Relaxed surfaces of InGa2AlO6 (Pna21)

Miller indices refer to the conventional cell with roughly a = 5.1 Å, b = 8.8 Å, c = 9.4 Å. A slab's termination, or an adsorbate's site, needn't be the most stable one. Unless it was free, the lattice is the bulk crystal's, which may come from another functional.

A (120) slab (16 Al, 32 Ga, 16 In and 96 O atoms), relaxed in r2SCAN+rVV10 with the first 70 atoms held:
160
Lattice="9.5441 0 0 0 13.4223 0 0 0 28.581" pbc="T T F"
O 5.773 3.875 11.548
Al 4.691 8.138 11.496
O 3.376 12.802 11.522
O 1.306 8.137 11.728
O 1.001 11.007 11.905
In 4.811 11.312 11.864
O 5.685 6.526 12.008
Ga 7.519 6.42 12.132
O 3.376 2.122 12.245
O 8.44 2.065 12.167
Ga 2.104 6.537 12.252
O 3.487 5.147 12.536
Ga 7.519 9.489 12.47
O 5.685 9.384 12.595
Ga 2.104 9.627 12.565
Ga 6.876 0.359 12.705
O 0.913 0.601 12.675
O 8.259 4.838 12.734
Ga 2.747 0.497 12.8
Ga 6.876 3.449 13.018
O 8.148 7.863 13.026
Ga 2.747 3.565 13.138
O 3.668 7.92 13.103
O 0.913 3.459 13.262
In 0.039 12.096 13.407
O 5.773 12.4 13.365
O 6.078 1.848 13.542
O 1.001 6.11 13.722
O 8.148 10.605 13.748
Al 9.463 1.848 13.774
O 3.668 10.691 13.792
In 4.811 6.118 14.029
O 8.259 0.304 14.122
O 1.306 9.369 14.23
Al 9.463 4.746 14.313
Al 4.691 9.141 14.268
O 6.078 4.517 14.351
O 3.487 0.16 14.459
In 0.039 7.768 14.552
O 8.44 3.196 14.789
O 3.376 3.281 14.833
Al 4.691 12.039 14.807
O 5.773 7.777 14.859
O 1.306 12.038 15.039
O 1.001 1.486 15.216
In 4.811 1.791 15.174
O 5.685 10.427 15.319
Ga 7.519 10.321 15.443
O 8.44 5.967 15.478
O 3.376 6.024 15.555
Ga 2.104 10.438 15.563
O 3.487 9.049 15.847
Ga 7.519 13.39 15.781
Ga 2.104 0.106 15.876
O 5.685 13.285 15.906
Ga 6.876 4.26 16.016
O 0.913 4.503 15.986
O 8.259 8.739 16.045
Ga 2.747 4.398 16.111
Ga 6.876 7.35 16.329
O 8.148 11.764 16.336
Ga 2.747 7.467 16.449
O 3.668 11.821 16.414
O 0.913 7.36 16.573
In 0.039 2.575 16.717
O 5.773 2.879 16.676
O 6.078 5.75 16.853
O 1.001 10.011 17.033
O 8.148 1.084 17.059
Al 9.463 5.749 17.085
O 4.056 3.105 7.224
O 5.108 0.017 7.258
O 6.28 9.952 7.677
Al 4.65 1.571 7.781
In 5.022 11.503 7.787
O 3.262 5.899 7.994
O 3.476 9.02 7.993
O 1.255 3.87 8.239
Al 4.403 4.525 8.157
O 5.938 5.623 8.449
O 9.503 6.571 8.412
In 4.621 7.495 8.608
Ga 1.552 5.582 8.728
O 5.887 2.359 8.819
O 3.188 11.649 8.79
Ga 7.798 5.748 8.929
O 3.374 1.272 9.173
Ga 7.596 2.452 9.211
Ga 2.254 2.803 9.225
O 8.232 11.526 9.172
Ga 2.751 9.918 9.345
O 0.929 9.848 9.412
Ga 6.883 10.017 9.412
O 8.383 0.926 9.512
O 8.226 4.065 9.583
Ga 2.664 13.032 9.822
O 3.836 4 9.859
O 5.772 8.549 10.044
O 5.822 11.513 10.039
Ga 7.247 12.847 10.007
In 0.067 8.045 10.076
O 0.889 12.881 10.071
Al 0.08 11.197 10.29
O 7.983 6.767 10.43
O 1.063 2.23 10.515
O 3.79 6.811 10.557
O 1.294 5.54 10.722
In 4.859 2.172 10.77
O 8.246 9.676 10.799
O 6.079 0.567 11.008
Al 9.54 0.788 10.992
Al 4.605 5.244 11.09
O 3.479 9.694 11.119
In 0.05 3.914 11.25
O 8.316 12.809 11.644
O 3.544 1.078 16.937
In 4.822 9.972 17.331
O 8.251 4.193 17.462
Al 9.377 8.642 17.491
Al 4.768 13.099 17.589
O 1.307 13.319 17.573
O 3.473 4.21 17.782
In 0.087 11.714 17.811
O 6.066 8.347 17.859
O 8.562 7.075 18.024
O 5.835 11.656 18.066
O 3.211 7.119 18.151
Al 4.852 2.69 18.291
O 5.661 1.006 18.51
O 1.05 2.373 18.542
O 1 5.338 18.537
In 4.839 5.841 18.505
Ga 2.475 1.04 18.574
O 8.608 9.886 18.722
Ga 7.436 0.854 18.759
O 3.454 9.822 18.998
O 3.611 12.96 19.069
Ga 2.111 3.87 19.169
O 5.701 4.039 19.169
Ga 7.523 3.969 19.236
O 3.46 2.361 19.409
Ga 7.026 11.083 19.356
Ga 2.824 11.435 19.37
O 8.146 12.614 19.408
Ga 3.026 8.139 19.652
O 7.96 2.237 19.791
O 1.115 11.527 19.762
Ga 6.324 8.305 19.853
In 9.393 6.391 19.973
O 1.166 8.264 20.132
O 4.731 7.315 20.169
O 6.027 10.016 20.342
Al 9.175 9.362 20.424
O 8.248 4.866 20.588
O 8.034 7.988 20.587
In 0.25 2.383 20.794
Al 9.422 12.316 20.8
O 1.508 3.935 20.904
O 0.336 0.447 21.323
O 8.828 10.781 21.357

A (112) slab (16 Al, 32 Ga, 16 In and 96 O atoms), relaxed in r2SCAN+rVV10 with the first 64 atoms held:
160
Lattice="10.0803 0 0 -4.8856 12.9935 0 0 0 27.7209" pbc="T T F"
O 4.684 12.742 11.375
O 5.396 6.125 11.505
O 4.412 0.096 11.578
Ga -2.038 8.428 11.714
O 0.474 6.355 11.836
In 0.117 11.126 11.836
Al 4.526 4.435 11.87
O 8.886 2.525 11.999
Ga 2.728 0.662 12.141
O 6.324 8.884 12.148
In 5.734 10.895 12.086
O 1.337 9.189 12.249
O 3.755 2.665 12.279
O 7.901 5.377 12.444
Ga 2.157 6.961 12.355
O 3.043 5.304 12.523
O 2.178 11.729 12.471
Ga -0.369 1.04 12.679
Ga 5.255 7.528 12.689
In 1.749 3.696 12.846
O -2.729 11.976 12.783
Al 2.957 9.981 12.899
O 6.061 1.671 13.087
In 7.366 3.465 13.096
O 1.323 1.551 13.218
O 3.563 8.105 13.156
Ga -0.658 6.072 13.318
O -1.175 7.984 13.287
O 5.305 4.146 13.646
Ga 6.924 0.139 13.654
O 4.44 10.7 13.714
O -0.418 10.628 13.793
O 0.131 4.476 13.869
Al 4.489 2.435 14.035
Al 0.397 8.989 13.973
O 8.642 0.607 14.074
O 6.08 6.967 14.223
O 1.13 7.257 14.34
O 3.549 0.732 14.371
Ga -1.939 11.554 14.417
O 2.087 9.75 14.613
O 2.799 3.133 14.743
O -3.071 10.098 14.816
Ga 5.445 5.437 14.953
Al 1.929 1.443 15.109
O 7.957 3.363 15.074
In -2.481 8.134 15.074
O 1.403 12.527 15.237
In 3.136 7.904 15.324
O 3.727 5.892 15.386
Ga 5.326 10.664 15.38
O -1.261 6.197 15.487
O -3.728 12.666 15.517
Ga -0.44 3.97 15.594
O 5.304 2.385 15.682
O -0.419 8.737 15.709
O 0.446 2.312 15.761
Ga 2.657 4.536 15.928
Ga 2.228 11.042 15.918
O 4.754 8.985 16.021
In 9.232 0.704 16.084
Al 0.36 6.989 16.138
In 4.769 0.474 16.334
O -1.422 11.673 16.325
O 0.223 9.791 7.234
O -0.362 3.595 7.432
O 1.297 12.813 7.467
Al 0.54 2.163 7.895
O -1.354 6.667 7.926
Al -0.595 8.461 7.94
O 1.058 0.437 7.961
O 7.016 3.081 8.143
Ga 8.281 4.543 8.086
Ga 0.605 11.304 8.136
O 2.227 2.724 8.159
O -2.248 8.984 8.34
In 7.4 0.985 8.529
O 3.073 9.065 8.642
O 1.923 5.791 8.704
O -1.163 11.861 8.701
In 3.1 0.854 8.824
Al 7.117 7.353 8.803
O 6.573 5.506 8.95
O 5.467 8.056 8.96
O 3.879 12.023 9.118
Ga 5.618 3.69 9.205
In 3.765 6.907 9.162
O -0.612 1.68 9.274
Ga 2.362 4.119 9.302
Ga 4.503 9.99 9.282
Ga -2.23 10.524 9.341
O 0.295 8.258 9.444
O 4.821 1.965 9.471
Al -4.598 12.912 9.592
O 4.064 4.605 9.844
In 0.154 6.253 9.811
O -3.985 10.988 9.759
O -1.321 4.666 9.944
O 1.374 10.968 9.989
Ga 1.825 9.098 10.083
O 1.822 0.631 10.484
Ga -0.509 3.102 10.451
O -2.231 7.128 10.46
O 7.061 0.638 10.563
O 1.225 3.67 10.728
O 2.697 7.569 10.732
Al 2.953 11.979 10.734
Al 7.065 5.521 10.867
O -1.475 10.012 10.967
O 6.172 3.716 11.093
O 3.751 10.249 11.145
Ga 5.53 1.498 11.172
O 0.966 5.099 16.414
O 3.922 11.604 16.397
O 6.306 5.068 16.5
Ga 6.808 3.113 16.56
O 1.852 7.668 16.934
Ga -0.483 10.158 16.854
O 2.702 1.129 16.957
O 7.62 1.451 17.019
Al -2.202 6.024 17.15
O 7.024 7.674 17.1
O 1.2 10.67 17.327
Al -2.994 12.457 17.287
O -1.474 4.275 17.442
O 3.463 3.861 17.491
O -3.938 10.824 17.635
Ga 5.324 8.618 17.798
O -0.522 6.774 17.9
O 0.179 0.158 18.087
Al 4.435 11.426 18.175
O 5.439 0.357 18.285
In 4.972 5.043 18.268
O 4.407 7.05 18.262
Ga 2.915 2.344 18.417
O 6.274 3.303 18.48
O -0.978 9.546 18.471
Ga 2.62 7.395 18.622
O 3.88 9.8 18.596
Ga 7.129 0.877 18.691
O 1.168 2.843 18.843
In 0.546 4.92 18.779
Ga -0.135 1.686 19.042
O 6.951 5.692 19.016
O -2.232 12.241 18.987
Al 7.873 3.917 19.132
O 3.104 12.253 19.095
O 2.288 5.764 19.314
Ga -0.199 8.047 19.254
In -2.629 10.3 19.364
In 1.766 10.631 19.38
O 8.282 2.065 19.588
O 1.516 8.553 19.625
O 6.203 8.71 19.6
Ga -0.627 12.973 19.702
Ga 7.267 7.248 19.822
O 3.654 1.681 19.91
O -0.93 4.544 20.106
O 0.252 11.577 20.439
O -1.379 7.88 20.62

A (001) slab (8 Al, 16 Ga, 8 In and 48 O atoms), relaxed in r2SCAN+rVV10 with the first 40 atoms held:
80
Lattice="5.1168 0 0 0 8.685 0 0 0 32.7856" pbc="T T F"
Ga 3.321 1.307 11.942
Ga 0.762 3.035 11.942
O 4.999 1.559 12.571
O 2.441 2.783 12.571
O 5.063 4.518 12.683
O 2.504 8.51 12.683
O 2.582 5.88 12.863
O 0.024 7.148 12.863
Al 0.897 5.782 13.887
Al 3.456 7.246 13.887
In 0.798 0.335 14.006
In 3.356 4.008 14.006
O 4.353 5.813 14.88
O 1.795 7.215 14.88
O 1.555 4.448 14.968
O 4.113 8.579 14.968
O 1.81 1.616 15.273
O 4.369 2.726 15.273
Ga 3.488 1.291 16.071
Ga 0.93 3.052 16.071
Ga 4.354 5.65 16.714
Ga 1.796 7.378 16.714
O 2.676 5.902 17.343
O 0.117 7.126 17.343
O 2.613 0.175 17.455
O 0.054 4.167 17.455
O 5.093 1.537 17.635
O 2.535 2.805 17.635
Al 1.661 1.439 18.659
Al 4.219 2.903 18.659
In 1.76 4.677 18.778
In 4.319 8.35 18.778
O 1.003 0.106 19.74
O 3.322 1.47 19.652
O 0.764 2.872 19.652
O 3.562 4.237 19.74
O 0.748 5.959 20.045
O 3.307 7.069 20.045
Ga 4.187 5.633 20.844
Ga 1.629 7.394 20.844
O 2.461 5.898 7.718
O 5.019 7.129 7.718
O 2.626 0.239 7.838
O 0.068 4.104 7.838
Ga 4.198 5.546 7.991
Ga 1.64 7.482 7.991
O 0.133 1.48 8.201
O 2.691 2.863 8.201
Al 1.778 1.476 8.937
Al 4.337 2.866 8.937
In 1.729 4.462 9.122
In 4.288 8.565 9.122
O 3.723 4.505 9.939
O 1.165 8.522 9.939
O 3.325 1.519 10.152
O 0.766 2.823 10.152
O 0.94 5.86 10.498
O 3.499 7.168 10.498
Ga 4.349 5.702 11.254
Ga 1.79 7.325 11.254
Ga 3.349 1.317 21.481
Ga 0.791 3.026 21.481
O 5.078 4.494 22.221
O 2.52 8.533 22.221
O 4.96 1.649 22.312
O 2.402 2.693 22.312
O 2.534 5.855 22.313
O 5.092 7.173 22.313
In 0.774 0.139 23.491
In 3.332 4.203 23.491
Al 0.773 5.884 23.492
Al 3.331 7.144 23.492
O 4.288 5.84 24.351
O 1.729 7.188 24.351
O 1.5 4.468 24.503
O 4.058 8.56 24.503
Ga 3.227 1.252 25.152
O 1.437 1.449 25.22
O 3.995 2.893 25.22
Ga 0.669 3.09 25.152

A (112) slab (24 Al, 48 Ga, 24 In and 144 O atoms), relaxed in r2SCAN+rVV10 with the first 79 atoms held:
240
Lattice="10.0803 0 0 -4.8856 12.9935 0 0 0 34.1973" pbc="T T F"
Al 4.489 2.435 14.035
Al 0.397 8.989 13.973
O 8.642 0.607 14.074
O 6.08 6.967 14.223
O 1.13 7.257 14.34
O 3.549 0.732 14.371
Ga -1.939 11.554 14.417
O 2.087 9.75 14.613
O 2.799 3.133 14.743
O -3.071 10.098 14.816
Ga 5.445 5.437 14.953
Al 1.929 1.443 15.109
O 7.957 3.363 15.074
In -2.481 8.134 15.074
O 1.403 12.527 15.237
In 3.136 7.904 15.324
O 3.727 5.892 15.386
Ga 5.326 10.664 15.38
O -1.261 6.197 15.487
O -3.728 12.666 15.517
Ga -0.44 3.97 15.594
O 5.304 2.385 15.682
O -0.419 8.737 15.709
O 0.446 2.312 15.761
Ga 2.657 4.536 15.928
Ga 2.228 11.042 15.918
O 4.754 8.985 16.021
In 9.232 0.704 16.084
Al 0.36 6.989 16.138
In 4.769 0.474 16.334
O -1.422 11.673 16.325
O 0.965 5.113 16.394
O 6.308 4.992 16.525
O 3.92 11.553 16.456
Ga 6.825 3.08 16.556
O 2.708 1.155 16.885
Ga -0.559 10.141 16.893
O 7.065 7.636 17.031
O 1.842 7.709 16.952
O 7.614 1.485 17.107
Al -2.2 5.998 17.211
O 1.159 10.609 17.313
Al -2.994 12.437 17.273
O 3.482 3.975 17.461
O -1.467 4.265 17.579
O -3.934 10.734 17.609
Ga 5.544 8.562 17.655
O -0.51 6.758 17.851
O 0.201 0.142 17.981
O 4.412 7.107 18.054
Ga 2.848 2.445 18.191
O 5.359 0.371 18.312
In 5.002 5.143 18.313
Al 4.526 11.445 18.347
O -1.194 9.535 18.476
O 1.129 2.901 18.624
In 0.539 4.912 18.562
Ga 2.728 7.673 18.618
O 6.222 3.206 18.725
Ga 7.043 0.978 18.832
O 3.755 9.675 18.755
O 7.063 5.746 18.948
O -2.179 12.387 18.921
O 3.043 12.314 18.999
Ga 0.06 1.544 19.166
Ga -0.369 8.05 19.156
O 2.157 5.993 19.259
In 1.749 10.706 19.323
Al 7.842 3.998 19.376
O 8.448 2.122 19.632
O 6.061 8.682 19.564
In -2.714 10.476 19.572
O 1.323 8.561 19.694
Ga 4.227 0.089 19.794
O 3.711 2.001 19.763
Ga 6.924 7.15 20.131
O 5.305 11.157 20.123
O -0.755 4.717 20.191
O 4.467 4.644 20.269
O 0.209 9.763 7.257
O -0.406 3.612 7.412
O 1.141 12.865 7.495
O 0.987 0.453 7.91
Al 0.489 2.182 7.885
O -1.297 6.682 7.995
Al -0.599 8.446 7.993
O 2.19 2.724 8.125
Ga 8.25 4.496 8.135
Ga 0.544 11.306 8.114
O 6.992 3.032 8.174
O -2.282 8.95 8.359
In 7.344 0.944 8.568
O -1.242 11.848 8.645
O 1.869 5.771 8.736
O 3.099 8.969 8.66
In 3.051 0.846 8.762
O 6.634 5.485 8.928
Al 7.155 7.3 8.854
O 5.474 7.96 9.087
O 3.746 12.216 9.099
Ga 5.609 3.655 9.228
In 3.714 6.816 9.219
O -0.605 1.729 9.304
Ga 2.357 4.094 9.287
Ga -2.32 10.536 9.279
Ga 4.604 9.684 9.385
O 4.722 1.984 9.491
O 0.278 8.284 9.521
Al -4.691 12.927 9.529
O -4.097 10.952 9.674
O 4.07 4.647 9.777
In 0.136 6.264 9.862
O -1.322 4.645 10.005
O 1.355 10.948 9.961
Ga 1.85 9.084 10.096
O 1.758 0.551 10.417
Ga -0.496 3.089 10.511
O -2.197 7.1 10.522
O 6.954 0.657 10.621
O 1.254 3.633 10.722
Al 2.902 11.993 10.711
O 2.68 7.546 10.805
Al 7.137 5.462 10.919
O -1.567 10.074 10.926
O 6.2 3.743 11.081
O 3.714 10.21 11.109
Ga 5.382 1.493 11.21
O 4.661 12.689 11.387
O 5.45 6.088 11.511
O 4.297 0.037 11.554
Ga -2.029 8.494 11.699
In 0.088 11.077 11.758
Al 4.57 4.502 11.888
O 0.484 6.266 11.894
O 6.271 8.877 12.043
Ga 2.61 0.555 12.074
O 8.97 2.521 12.093
In 5.692 10.883 12.061
O 3.843 2.707 12.212
O 1.296 9.209 12.289
O 3.062 5.293 12.51
O 7.893 5.31 12.549
Ga 2.131 6.94 12.459
O 2.154 11.704 12.45
Ga -0.349 0.97 12.686
Ga 5.247 7.496 12.652
In 1.762 3.693 12.797
O -2.823 11.952 12.826
Al 2.937 9.963 12.917
O 6.036 1.64 13.094
In 7.369 3.382 13.119
O 1.348 1.552 13.176
O 3.574 8.099 13.198
O -1.185 7.991 13.27
Ga -0.675 6.048 13.351
Ga 6.924 0.109 13.641
O 5.331 4.139 13.644
O 4.423 10.699 13.716
O -0.442 10.631 13.754
O 0.184 4.474 13.894
Al 5.27 2.983 20.443
O 0.14 11.498 20.377
O -1.435 7.593 20.519
Al 4.497 9.459 20.51
O 0.865 1.006 20.716
O 6.029 1.253 20.804
Ga 2.943 5.57 20.908
O 3.567 7.753 20.874
O 6.985 3.745 21.078
O 1.815 4.096 21.31
O 2.82 10.147 21.257
Ga -4.667 12.457 21.417
O -2.087 10.354 21.521
Al 1.992 8.477 21.647
In 2.395 2.133 21.654
O 6.271 6.53 21.691
In 7.987 1.85 21.785
Ga 0.105 4.508 21.83
O 3.618 0.253 22.002
O 1.243 6.741 22.016
O 3.731 12.829 22.041
O 5.333 9.408 22.133
Ga -0.423 10.984 22.124
O 4.495 2.733 22.187
Ga 7.14 5.065 22.337
O 0.513 9.344 22.315
In -0.726 7.691 22.447
O -0.454 2.884 22.546
Ga 2.641 11.445 22.571
Al 5.247 0.94 22.686
O -1.217 5.578 22.814
O 3.506 5.666 22.817
In 4.769 7.517 22.79
O -3.741 12.067 22.944
Ga -3.224 10.087 23.001
O 0.962 12.088 22.954
Ga 4.47 4.162 23.333
O 6.743 1.639 23.435
O -2.367 8.417 23.422
O 2.753 8.137 23.496
O 1.822 1.666 23.649
Al 2.685 0.012 23.663
O 6.163 4.65 23.779
Al 1.943 6.448 23.77
O -1.45 11.257 23.925
O 0.991 4.805 24.087
O 3.477 10.806 24.093
Ga 0.109 2.584 24.347
O 4.366 0.757 24.423
O 0.233 7.127 24.536
Al -0.706 5.431 24.602
O 5.468 7.349 24.727
In 5.024 12.023 24.705
O 9.295 1.015 24.835
O 3.95 3.541 24.944
O -3.779 10.267 24.904
Ga 2.942 9.287 25.015
Ga 7.495 1.33 25.124
O -1.26 3.816 25.084
Ga -2.906 7.838 25.082
O 1.19 9.802 25.415
In 0.517 11.878 25.356
O -2.038 6.248 25.517
O 2.703 6.215 25.472
Ga -0.119 8.634 25.489
O -3.108 12.663 25.486
Al -2.207 10.859 25.606
Ga 4.715 2.055 25.754
In 2.272 4.273 25.814
In 6.742 4.603 25.831
O 2.248 12.725 25.849
O -1.783 9.027 26.017
O 6.439 2.535 26.11
O 1.029 2.69 26.118
Ga 4.332 6.921 26.177
Ga 2.097 1.222 26.312
O 3.723 8.608 26.469
O -0.984 11.5 26.634
O 5.24 5.544 26.896
O 3.532 1.857 27.108
